Relaxed structures: amorphous Al65Zr27Hf8 oxide

A learned potential made each cell by melting and quenching, and DFT then relaxed it at 0 K.

A cell of the glass, with its volume free (Al24Hf3O62Zr10), relaxed in r2SCAN+rVV10:
99
Lattice="10.5063 0 0 0 10.5063 0 0 0 10.5063" pbc="T T T"
Al 10.243 5.41 0.05
O 6.947 0.357 0.091
Al 8.264 3.546 0.11
O 9.771 7.051 0.135
O 1.907 2.841 0.517
Al 2.762 1.237 0.635
O 4.114 4.289 0.665
O 6.617 3.253 0.845
O 5.065 9.032 0.851
O 7.389 8.05 1.044
Al 0.352 2.252 1.123
O 9.231 4.495 1.247
O 1.143 0.701 1.331
O 1.273 5.437 1.293
O 5.754 6.053 1.296
O 9.782 9.169 1.253
Hf 5.71 0.685 1.578
Al 8.96 7.582 1.587
O 3.675 0.334 1.917
Al 3.56 9.053 1.873
Al 5.975 7.708 2.038
Al 0.631 9.784 2.132
O 1.878 8.523 2.165
Zr 5.22 4.22 2.254
O 10.152 2.639 2.669
O 9.519 6.469 2.84
O 4.335 7.795 2.818
Al 9.56 4.399 2.974
Zr 1.149 6.554 2.993
O 6.376 9.998 2.99
O 5.778 2.2 3.12
O 3.454 3.433 3.381
O 7.025 7.515 3.62
O 0.171 10.295 3.727
O 7.93 4.233 3.833
O 5.387 5.466 3.929
Al 10.41 1.542 4.026
O 0.499 4.755 3.978
O 2.695 5.906 4.148
Al 4.207 6.767 4.225
Al 4.346 2.171 4.264
Al 2.059 3.98 4.465
O 8.861 1.543 4.739
O 3.592 0.738 4.753
O 1.315 2.248 4.77
Zr 7.247 5.903 4.809
O 0.455 7.632 4.754
Zr 6.674 9.277 4.811
Hf 7.211 2.448 4.889
Al 10.421 9.277 5.227
O 4.917 7.973 5.306
O 8.624 9.338 5.355
O 5.201 3.12 5.514
O 6.323 0.668 5.636
Al 2.241 1.068 5.75
O 2.562 3.852 6.194
Al 10.343 6.754 6.199
O 0.982 10.377 6.161
O 8.749 5.964 6.266
O 7.787 3.242 6.6
O 6.177 5.594 6.57
O 6.848 8.48 6.874
O 10.156 8.358 7.019
Zr 4.38 4.137 7.131
O 0.964 5.74 7.058
O 3.78 6.122 7.284
Zr 4.923 7.812 7.342
Al 8.495 9.083 7.258
Al 6.316 0.731 7.39
O 2.849 0.997 7.419
O 8.015 0.339 7.672
O 0.183 2.731 7.724
Al 1.398 4.008 7.71
O 2.989 8.494 7.661
Zr 7.638 4.748 7.822
O 5.302 2.077 8.062
Zr 1.564 9.938 8.14
O 5.288 10.047 8.326
Zr 2.114 6.755 8.486
Hf 9.319 1.657 8.575
O 2.986 3.827 8.648
Al 4.043 0.886 8.748
O 5.687 4.55 9.004
O 8.447 8.641 9.038
O 7.563 2.773 9.08
O 10.318 10.469 9.1
O 5.664 7.244 9.205
O 8.812 4.903 9.419
O 0.999 4.968 9.38
O 1.111 8.282 9.371
O 2.73 0.143 9.728
Al 5.82 2.844 9.714
Zr 6.644 9.011 9.871
O 3.253 6.231 10.022
Al 9.993 8.733 9.953
Al 4.989 5.829 10.18
O 4.539 1.704 10.415
O 9.546 2.264 10.492
Al 2.441 4.505 10.487

A cell of the glass, with its volume free (Al24Hf3O62Zr10), relaxed in r2SCAN+rVV10:
99
Lattice="10.4726 0 0 0 10.4726 0 0 0 10.4726" pbc="T T T"
Zr 4.096 1.36 0.226
O 7.846 1.623 0.155
Al 8.865 3.112 0.331
O 6.215 8.712 0.262
O 2.694 2.945 0.526
O 3.724 7.797 0.584
Al 3.946 4.294 0.693
O 5.888 5.731 0.744
Zr 9.918 7.625 0.843
O 2.567 0.09 0.965
Al 5.414 7.357 1.09
Hf 0.49 0.442 1.204
O 10.337 2.521 1.234
O 5.104 3.074 1.243
O 7.835 4.207 1.29
Zr 7.38 10.316 1.31
O 5.343 0.41 1.568
O 8.226 8.426 1.69
O 3.63 5.493 1.846
O 0.863 8.995 2.106
Al 6.352 3.761 2.229
Zr 2.973 8.975 2.156
O 9.232 0.427 2.409
O 9.99 6.775 2.617
O 1.157 4.678 2.68
O 5.673 7.667 2.827
O 1.348 1.335 3.005
Al 2.546 5.624 3.102
Zr 0.35 3.078 3.234
O 6.758 2.356 3.301
O 2.307 7.368 3.296
Al 7.584 8.267 3.335
O 6.974 9.975 3.307
O 5.628 4.67 3.614
Zr 5.306 0.773 3.731
O 3.535 10.128 3.699
Al 9.224 5.734 3.835
O 9.009 3.975 3.909
O 7.672 6.552 3.937
Al 5.922 6.343 3.983
Al 9.309 0.02 4.15
Zr 0.521 8.115 4.153
O 3.965 2.279 4.265
O 8.988 8.766 4.343
Al 7.78 2.896 4.618
O 0.568 10.116 4.718
O 2.968 5.157 4.79
O 0.053 6.176 4.922
Zr 2.175 1.006 4.958
O 8.717 1.421 5.083
O 1.23 2.959 5.077
Hf 4.631 3.887 5.368
O 5.776 0.526 5.614
O 5.383 6.71 5.571
Al 1.622 5.92 5.702
O 6.883 3.775 5.885
O 1.761 7.672 5.892
O 3.147 10.047 6.445
O 4.018 2.467 6.796
O 1.341 1.368 6.856
Al 8.867 1.399 6.895
Al 0.934 3.111 6.878
O 1.137 4.968 7.042
O 9.604 3.028 7.089
O 4.316 4.876 7.149
Al 2.33 8.646 7.221
Zr 4.755 0.53 7.317
Al 7.956 3.827 7.434
O 9.536 0.015 7.477
Hf 4.991 6.797 7.454
O 7.377 1.984 7.631
O 8.693 5.459 7.565
O 5.283 8.854 7.75
O 9.986 7.481 8.14
O 3.123 7.354 8.211
Al 3.712 3.652 8.299
Al 1.634 0.612 8.404
Al 8.211 7.008 8.374
O 1.234 9.38 8.353
O 1.94 3.241 8.496
Zr 0.064 5.6 8.627
O 7.971 8.741 8.615
Al 9.846 9.229 8.563
O 6.522 6.408 8.666
O 3.322 0.674 8.914
Al 6.367 9.193 9.071
O 4.973 2.749 9.222
O 5.942 0.443 9.253
Al 6.702 2.122 9.257
O 7.506 3.818 9.267
O 3.582 5.116 9.62
O 0.733 1.255 9.775
O 10.15 3.971 9.804
Al 2.855 6.727 9.892
Al 1.142 2.947 10.114
O 8.715 6.363 10.101
O 1.108 6.626 10.193
Al 7.252 5.295 10.269
O 9.912 9.492 10.41

A cell of the glass, with its volume free (Al24Hf3O62Zr10), relaxed in r2SCAN+rVV10:
99
Lattice="10.3579 0 0 0 10.3579 0 0 0 10.3579" pbc="T T T"
Al 4.909 4.771 0.341
O 2.056 2.795 0.802
O 5.096 3.121 0.834
O 6.311 8.1 0.772
O 6.33 0.878 0.976
O 0.055 4.969 0.964
O 10.184 8.536 1.028
O 3.464 8.63 0.986
Al 5.059 9.518 0.966
Al 8.009 1.299 1.093
O 7.958 3.075 1.198
O 4.056 0.847 1.299
O 4.661 6.144 1.435
O 1.28 0.089 1.458
Al 3.027 6.925 1.51
Zr 9.345 6.796 1.659
Al 1.233 3.963 1.788
O 7.655 5.63 1.933
Al 5.339 1.957 2.149
O 2.453 5.153 2.178
Al 10.144 9.855 2.18
O 8.505 0.189 2.376
Zr 2.491 1.275 2.487
Zr 6.168 6.763 2.736
Al 7.555 4.01 2.755
O 5.577 9.457 2.834
O 7.953 7.904 2.953
O 0.966 2.728 3.127
O 0.194 6.92 3.219
Al 7.323 9.489 3.181
O 6.788 2.268 3.269
O 2.758 7.411 3.264
O 4.132 2.414 3.412
O 6.028 4.714 3.541
O 9.032 4.25 3.743
Al 2.501 5.75 3.778
O 0.124 9.792 3.908
O 3.055 10.166 3.885
Al 10.122 3.072 4.405
Al 10.059 6.031 4.623
O 5.567 7.444 4.583
O 1.179 5.033 4.658
Zr 1.643 8.584 4.65
Al 7.354 1.523 4.753
O 9.12 1.597 4.794
Hf 4.828 3.594 4.908
Zr 4.694 9.44 4.857
O 6.979 10.116 4.872
O 3.655 5.291 5.006
Al 10.049 0.241 5.575
O 8.653 6.103 5.59
O 3.385 8.155 5.71
O 6.094 2.212 5.826
O 0.564 7.276 5.786
O 1.394 10.273 5.995
O 3.158 2.975 6.139
O 0.222 3.444 6.06
O 5.859 4.922 6.263
O 9.118 9.253 6.333
Zr 4.747 6.672 6.408
Hf 1.929 4.522 6.538
Al 7.596 5.052 6.495
O 3.981 0.206 6.797
O 5.706 8.729 6.819
Al 7.362 9.432 6.769
O 8.129 3.423 6.935
O 10.132 1.316 7.273
O 2.99 6.01 7.347
O 7.59 0.655 7.447
Zr 2.292 1.21 7.38
Al 6.902 2.222 7.408
Zr 9.549 7.258 7.402
Al 9.86 3.067 7.629
O 7.731 6.191 7.782
O 0.288 5.549 7.974
Al 4.452 9.368 8.054
O 1.454 3.218 8.247
O 7.94 8.636 8.374
O 5.033 6.933 8.561
O 3.043 8.463 8.62
Zr 9.512 10.231 8.574
O 0.214 8.459 8.696
O 3.706 1.99 8.934
O 1.424 0.306 8.997
Al 3.22 6.635 8.985
O 6.47 2.491 9.065
O 9.158 3.694 9.2
Zr 6.907 7.116 9.449
O 5.12 10.094 9.502
Al 2.674 3.235 9.589
O 3.511 4.819 9.632
Al 10.026 5.193 9.605
Al 5.116 1.532 9.949
Al 7.522 3.662 9.933
O 6.491 5.084 9.961
O 8.935 6.546 9.957
O 9.05 0.805 10.184
Hf 1.707 9.004 10.15
O 2.032 6.868 10.348

A cell of the glass, with its volume free (Al24Hf3O62Zr10), relaxed in r2SCAN+rVV10:
99
Lattice="10.4945 0 0 0 10.4945 0 0 0 10.4945" pbc="T T T"
Zr 0.067 3.297 0.042
O 5.767 7.68 0.034
O 9.193 0.864 0.191
Al 2.918 9.289 0.4
Zr 4.997 1.238 0.454
O 6.709 2.313 0.532
Al 7.165 4.124 0.481
O 0.158 7.049 0.496
O 2.987 5.953 0.726
O 1.11 1.747 0.827
O 7.867 5.846 0.765
O 8.383 8.464 0.806
O 5.472 4.816 1.123
Al 6.661 8.395 1.358
O 0.216 10.009 1.497
O 2.266 8.268 1.731
O 6.523 10.126 1.745
Zr 8.474 0.091 1.924
O 0.231 4.044 1.861
O 3.009 0.101 2.035
Al 1.305 0.75 2.194
Zr 0.051 8.106 2.325
O 4.464 2.33 2.379
O 7.81 3.97 2.364
Al 2.761 6.521 2.373
Al 7.395 5.751 2.543
Al 4.818 4.085 2.552
O 6.56 7.415 2.86
O 3.354 4.942 3.141
O 8.963 6.477 3.23
O 1.165 6.554 3.166
O 8.819 1.464 3.26
O 8.989 9.104 3.255
Al 2.942 9.154 3.265
Zr 10.372 5.027 3.413
O 3.832 7.584 3.441
Al 3.413 1.447 3.601
O 5.943 5.079 3.605
O 1.591 1.395 3.799
Al 7.997 2.918 3.768
O 1.236 9.259 3.864
Al 5.118 6.579 4.103
O 3.772 10.318 4.421
O 9.167 3.9 4.709
Zr 7.757 8.307 4.695
O 3.778 2.812 4.826
Al 3.039 4.475 4.835
O 6.774 2.378 4.925
O 1.275 4.416 4.996
O 6.422 9.821 5.028
Hf 0.535 10.481 5.342
O 6.053 7.294 5.4
O 4.164 5.656 5.579
O 8.972 9.997 5.62
Al 5.238 2.53 5.761
Al 4.784 9.958 5.823
Al 10.419 3.631 5.881
O 8.834 7.307 6.088
O 0.044 1.936 6.177
Zr 7.411 0.662 6.403
O 5.282 0.981 6.556
O 0.518 8.85 6.558
Al 5.529 6.21 6.666
O 1.905 0.36 6.883
O 7.154 5.31 6.906
O 5.024 3.603 7.149
O 10.191 4.808 7.19
Al 8.792 5.965 7.225
O 4.053 9.157 7.264
Al 1.206 1.815 7.531
O 7.497 2.508 7.538
O 2.105 3.359 7.485
O 7.015 9.138 7.478
Zr 9.186 8.877 7.637
Al 6.622 3.953 7.842
O 8.723 0.366 7.963
Al 1.429 5.069 8
Zr 1.938 8.953 8.084
O 1.362 6.836 8.19
O 5.284 6.927 8.215
Al 3.706 3.449 8.37
O 3.353 5.122 8.721
O 8.818 6.98 8.688
Hf 5.465 8.955 8.79
O 0.303 1.828 8.985
O 0 9.316 9.094
O 6.288 0.41 9.31
Zr 7.893 1.618 9.375
O 6.205 4.537 9.394
O 4.018 2.331 9.643
O 0.976 4.835 9.698
O 2.932 7.92 9.693
O 2.063 10.303 9.736
O 8.634 3.557 9.978
Hf 4.735 5.949 10.012
Al 0.389 0.34 10.133
Al 1.683 6.544 10.054
Al 8.926 7 10.448
O 4.503 9.83 10.454

A cell of the glass, with its volume free (Al24Hf3O62Zr10), relaxed in r2SCAN+rVV10:
99
Lattice="10.4206 0 0 0 10.4206 0 0 0 10.4206" pbc="T T T"
O 8.886 0.166 0.025
Al 2.217 0.881 0.036
O 1.272 9.76 0.013
Al 8.942 1.863 0.084
Zr 8.297 6.199 0.215
Al 5.581 8.061 0.157
O 2.27 4.622 0.368
Al 8.074 9.188 0.627
O 7.425 2.618 0.689
O 9.404 7.956 0.656
O 6.337 9.676 0.731
Zr 2.914 6.426 0.804
Zr 5.848 1.179 0.978
Al 0.469 8.732 1.213
O 6.593 6.89 1.314
O 4.213 8.139 1.391
O 9.876 2.306 1.536
O 1.49 7.424 1.604
O 1.975 1.337 1.682
Al 5.057 4.163 1.673
O 8.591 5.272 1.964
O 4.529 2.486 2.216
O 4.004 5.404 2.331
Al 0.399 1.151 2.648
O 7.988 8.924 2.571
O 0.1 9.803 2.56
O 7.224 1.349 2.815
Zr 8.535 3.347 2.797
O 6.472 4.036 2.792
O 5.177 0.002 3.04
Al 2.896 2.096 3.023
Al 4.433 8.792 2.98
Zr 7.359 6.762 3.161
O 2.265 3.714 3.317
Al 6.994 10.041 3.63
Al 9.619 8.888 3.793
O 9.212 7.136 3.883
O 1.523 1.416 4.032
O 9.605 1.833 3.965
Zr 5.778 2.375 3.986
Al 2.989 5.243 3.971
O 5.935 8.255 3.96
O 9.947 4.345 4.056
O 1.53 6.354 4.061
O 3.208 9.143 4.272
O 3.909 1.759 4.64
Al 10.333 5.977 4.596
O 3.859 6.68 4.64
O 8.581 9.967 4.742
O 6.64 5.989 4.919
Hf 1.042 3.121 4.962
Al 2.223 7.747 4.957
O 7.509 3.071 5.057
O 0.487 8.621 5.128
O 6.388 0.612 5.202
O 5.115 3.889 5.249
Al 5.353 7.147 5.369
Hf 4.472 10.371 5.458
Zr 8.649 1.386 5.633
O 2.583 4.374 5.615
Al 6.628 4.423 6.02
O 0.001 5.844 6.346
O 9.907 2.862 6.425
O 4.893 8.601 6.382
O 1.992 2.178 6.601
Al 9.899 9.015 6.567
Zr 3.843 3.125 6.651
O 2.393 7.301 6.711
O 8.288 8.302 6.695
O 7.981 5.109 6.864
O 10.066 0.352 6.967
O 4.428 1.015 7.182
O 5.51 6.323 7.276
Al 1.185 1.08 7.648
O 5.943 3.629 7.687
Hf 9.567 4.328 7.74
Al 1.022 6.546 7.653
Zr 7.605 6.92 7.799
O 0.204 8.175 7.936
Zr 3.994 7.596 7.991
O 2.219 10.125 8.029
O 3.565 4.214 8.364
O 1.005 4.838 8.362
Al 4.831 0.417 8.796
O 9.273 6.133 8.843
Al 5.188 4.928 8.947
Al 1.419 8.888 8.93
O 8.737 2.923 9.029
O 4.84 9.065 9.065
O 2.224 7.325 9.217
O 6.239 1.377 9.312
O 1.495 2.063 9.251
Al 2.088 3.835 9.294
Al 6.837 3.144 9.371
O 7.002 5.127 9.419
O 7.271 7.898 9.621
O 4.648 6.52 9.743
O 3.959 0.862 10.286
O 5.243 3.77 10.388
